Relaxed surfaces of IClCa5Ir2 (I4/mcm)

Miller indices refer to the conventional cell with roughly a = 7.7 Å, c = 16.6 Å. A slab's termination, or an adsorbate's site, needn't be the most stable one. Unless it was free, the lattice is the bulk crystal's, which may come from another functional.

A (001) slab (40 Ca, 8 Cl, 8 I and 16 Ir atoms), relaxed in r2SCAN:
72
Lattice="10.9204 0 0 0 10.9204 0 0 0 31.5953" pbc="T T F"
Cl 8.19 2.93 7.675
Cl 8.19 7.047 7.934
I 0.067 10.912 8.075
I 5.394 10.912 8.075
Ca 8.19 1.055 9.637
Ca 8.19 4.729 9.663
Ca 6.395 8.191 9.726
Ca 9.985 8.191 9.726
Ca 0.795 2.776 9.78
Ca 4.665 2.776 9.78
Ca 2.73 6.307 9.823
Ca 2.73 10.115 9.776
Ca 5.488 0.008 11.548
Ca 10.893 0.008 11.548
Ir 2.73 1.47 11.636
Ir 2.73 4.058 11.616
Ir 6.902 2.807 11.689
Ir 9.478 2.807 11.689
Ca 5.467 5.497 11.749
Ca 10.914 5.497 11.749
Ir 1.434 8.189 11.652
Ir 4.026 8.189 11.652
Ir 8.19 9.508 11.667
Ir 8.19 6.927 11.814
Ca 8.19 0.932 13.53
Ca 0.918 2.71 13.547
Ca 4.542 2.71 13.547
Ca 2.73 10.034 13.517
Ca 2.73 6.409 13.587
Ca 6.368 8.249 13.601
Ca 10.013 8.249 13.601
Ca 8.19 4.568 13.65
I 0.014 5.458 15.725
I 5.446 5.458 15.725
Cl 2.73 2.747 15.775
Cl 8.19 2.713 15.82
Cl 8.19 8.144 15.822
Cl 2.73 8.236 15.773
I 5.474 0.002 15.87
I 10.906 0.002 15.87
Ca 2.73 0.892 17.945
Ca 6.378 2.75 18.048
Ca 10.002 2.75 18.048
Ca 0.907 8.132 17.994
Ca 4.553 8.132 17.994
Ca 8.19 9.971 18.008
Ca 2.73 4.528 18.065
Ca 8.19 6.347 18.078
Ir 2.73 9.453 19.781
Ca 0.006 10.884 19.846
Ca 5.454 10.884 19.846
Ir 1.442 2.654 19.906
Ir 4.018 2.654 19.906
Ir 2.73 6.873 19.929
Ir 6.894 8.192 19.944
Ir 9.486 8.192 19.944
Ir 8.19 1.402 19.979
Ir 8.19 3.99 19.959
Ca 0.028 5.452 20.047
Ca 5.432 5.452 20.047
Ca 6.255 2.684 21.815
Ca 10.126 2.684 21.815
Ca 8.19 6.266 21.819
Ca 8.19 10.074 21.772
Ca 2.73 0.731 21.932
Ca 0.935 8.19 21.869
Ca 4.525 8.19 21.869
Ca 2.73 4.405 21.959
I 5.527 5.468 23.52
I 10.854 5.468 23.52
Cl 2.73 9.333 23.661
Cl 2.73 2.53 23.92
